Relaxed structures from a DFT study of anatase TiO2 with 1 In for Ti and 1 interstitial H in 8 formula units; lowest arrangement found, stress-free

They can include metastable forms, forms that only their symmetry keeps from distorting, and reference structures, such as a clean host or a free molecule. Many lattices were held, and may come from another functional. Learned potentials proposed many of the starting structures, and made any amorphous part.

A crystal, started in the anatase structure (InTi7HO16), loosely relaxed in PBEsol with the lattice free:
{"group": "Cm", "cell": {"a": 7.547, "b": 7.555, "c": 9.969, "beta": 90.36}, "sites": [["H", "2a", 0.2035, 0.5, 0.7623], ["In", "2a", 0.4944, 0.5, 0.0022], ["O", "2a", 0.0722, 0.5, 0.7555], ["O", "2a", 0.2381, 0.5, 0.0675], ["O", "2a", 0.2422, 0.5, 0.4673], ["O", "2a", 0.2532, 0, 0.0647], ["O", "2a", 0.2624, 0, 0.461], ["O", "2a", 0.4638, 0.5, 0.7813], ["O", "2a", 0.4964, 0.5, 0.2301], ["O", "2a", 0.4966, 0, 0.2167], ["O", "4b", 0.0013, 0.2387, 0.5448], ["O", "4b", 0.2463, 0.2503, 0.3065], ["O", "4b", 0.2554, 0.2139, 0.7049], ["O", "4b", 0.4933, 0.2244, 0.9379], ["Ti", "2a", 0.2435, 0, 0.2616], ["Ti", "2a", 0.2489, 0.5, 0.2646], ["Ti", "2a", 0.497, 0, 0.0202], ["Ti", "4b", 0.2511, 0.2474, 0.5011], ["Ti", "4b", 0.4945, 0.2548, 0.7418]]}

A crystal, started in the anatase structure (1 H, 1 In, 16 O and 7 Ti atoms), loosely relaxed in PBEsol with the lattice free:
25
Lattice="3.7965 3.8046 -0.0314 3.7589 -3.7671 -0.0004 0.0389 0.0382 -9.8192" pbc="T T T"
Ti 3.757 0.06 -9.828
Ti 7.569 0.091 -9.8
O 3.756 -1.841 -9.428
O 3.781 1.951 -9.436
O 3.816 0.059 -7.905
O 7.536 0.09 -7.831
Ti 3.78 1.934 -7.457
Ti 3.739 -1.805 -7.418
O 5.674 -1.831 -7.089
O 1.879 -1.769 -7.01
O 3.676 -1.558 -5.453
O 3.931 1.551 -5.478
Ti 1.873 -1.801 -4.943
In 1.925 1.879 -4.937
O 1.431 -0.073 -4.37
O 6.249 0.116 -4.447
H 7.258 0.092 -4.442
O 5.609 1.896 -2.905
O 5.599 -1.836 -2.776
Ti 1.809 -0.061 -2.38
Ti 5.617 -0.016 -2.329
O 3.711 0.03 -2.037
O 7.515 0.052 -1.953
O 1.848 -0.025 -0.403
O 5.616 0.017 -0.433

A crystal, started in the anatase structure (InTi7HO16), relaxed in PBEsol with the lattice free:
{"group": "Cm", "cell": {"a": 7.535, "b": 7.654, "c": 9.831, "beta": 90.01}, "sites": [["H", "2a", 0.3126, 0.5, 0.7663], ["In", "2a", 0.4997, 0.5, 0.9975], ["O", "2a", 0.0001, 0, 0.224], ["O", "2a", 0.0001, 0.5, 0.2116], ["O", "2a", 0.0513, 0.5, 0.7662], ["O", "2a", 0.2405, 0.5, 0.0599], ["O", "2a", 0.2492, 0.5, 0.4633], ["O", "2a", 0.2548, 0, 0.457], ["O", "2a", 0.2607, 0, 0.0557], ["O", "2a", 0.4444, 0.5, 0.7723], ["O", "4b", 0.0012, 0.2491, 0.5387], ["O", "4b", 0.2498, 0.2502, 0.2993], ["O", "4b", 0.251, 0.2167, 0.7025], ["O", "4b", 0.4997, 0.2321, 0.936], ["Ti", "2a", 0.0029, 0.5, 0.0082], ["Ti", "2a", 0.2486, 0, 0.2565], ["Ti", "2a", 0.2515, 0.5, 0.2603], ["Ti", "4b", 0.0069, 0.2664, 0.739], ["Ti", "4b", 0.2517, 0.2473, 0.4949]]}

A crystal, started in the anatase structure (InTi7HO16), relaxed in r2SCAN+rVV10 with the lattice free:
{"group": "Cm", "cell": {"a": 7.556, "b": 7.673, "c": 9.764, "beta": 90.12}, "sites": [["H", "2a", 0.2987, 0.5, 0.2352], ["In", "2a", 0.483, 0.5, 0.0018], ["O", "2a", 0.0273, 0.5, 0.2311], ["O", "2a", 0.2231, 0.5, 0.9423], ["O", "2a", 0.2316, 0.5, 0.5362], ["O", "2a", 0.2354, 0, 0.5426], ["O", "2a", 0.2438, 0, 0.9463], ["O", "2a", 0.4279, 0.5, 0.2292], ["O", "2a", 0.4826, 0.5, 0.7757], ["O", "2a", 0.4826, 0, 0.7874], ["O", "4b", 0.2316, 0.2184, 0.2962], ["O", "4b", 0.2322, 0.2502, 0.7019], ["O", "4b", 0.4822, 0.234, 0.0622], ["O", "4b", 0.4827, 0.2496, 0.4618], ["Ti", "2a", 0.2313, 0, 0.7445], ["Ti", "2a", 0.2339, 0.5, 0.7406], ["Ti", "2a", 0.4858, 0, 0.9928], ["Ti", "4b", 0.2332, 0.2472, 0.5051], ["Ti", "4b", 0.4874, 0.2336, 0.26]]}

A crystal, started in the anatase structure (InTi7HO16), relaxed in LDA with the lattice free:
{"group": "Cm", "cell": {"a": 7.467, "b": 7.581, "c": 9.746, "beta": 90.04}, "sites": [["H", "2a", 0.2879, 0.5, 0.2325], ["In", "2a", 0.4824, 0.5, 0.0028], ["O", "2a", 0.0389, 0.5, 0.23], ["O", "2a", 0.223, 0.5, 0.9408], ["O", "2a", 0.2319, 0.5, 0.5361], ["O", "2a", 0.2367, 0, 0.543], ["O", "2a", 0.2436, 0, 0.9453], ["O", "2a", 0.4222, 0.5, 0.2285], ["O", "2a", 0.4825, 0.5, 0.7765], ["O", "2a", 0.4826, 0, 0.7888], ["O", "4b", 0.2321, 0.2502, 0.7011], ["O", "4b", 0.233, 0.2136, 0.2972], ["O", "4b", 0.4811, 0.2337, 0.0638], ["O", "4b", 0.4835, 0.2502, 0.4611], ["Ti", "2a", 0.2317, 0, 0.7442], ["Ti", "2a", 0.2335, 0.5, 0.7402], ["Ti", "2a", 0.4859, 0, 0.9939], ["Ti", "4b", 0.2339, 0.2472, 0.505], ["Ti", "4b", 0.4877, 0.2346, 0.2607]]}
